Relaxed structures from a DFT study of the gas-phase silylation HfCl4 + Si2H6 → Hf(SiH3)Cl3 + SiH3Cl

They can include metastable forms and fragments. Learned potentials proposed many of the starting structures.

A free molecule (3 Cl, 3 H, 1 Hf and 1 Si atoms, singlet), relaxed in ωB97X-D3(BJ):
8
pbc="F F F"
Hf 0.437 -0.881 0.905
Cl -0.808 -2.786 0.474
Cl 2.695 -1.088 0.435
Cl -0.03 0.127 2.937
Si -0.442 0.891 -0.915
H -1.902 1.149 -0.754
H -0.218 0.392 -2.302
H 0.269 2.196 -0.78
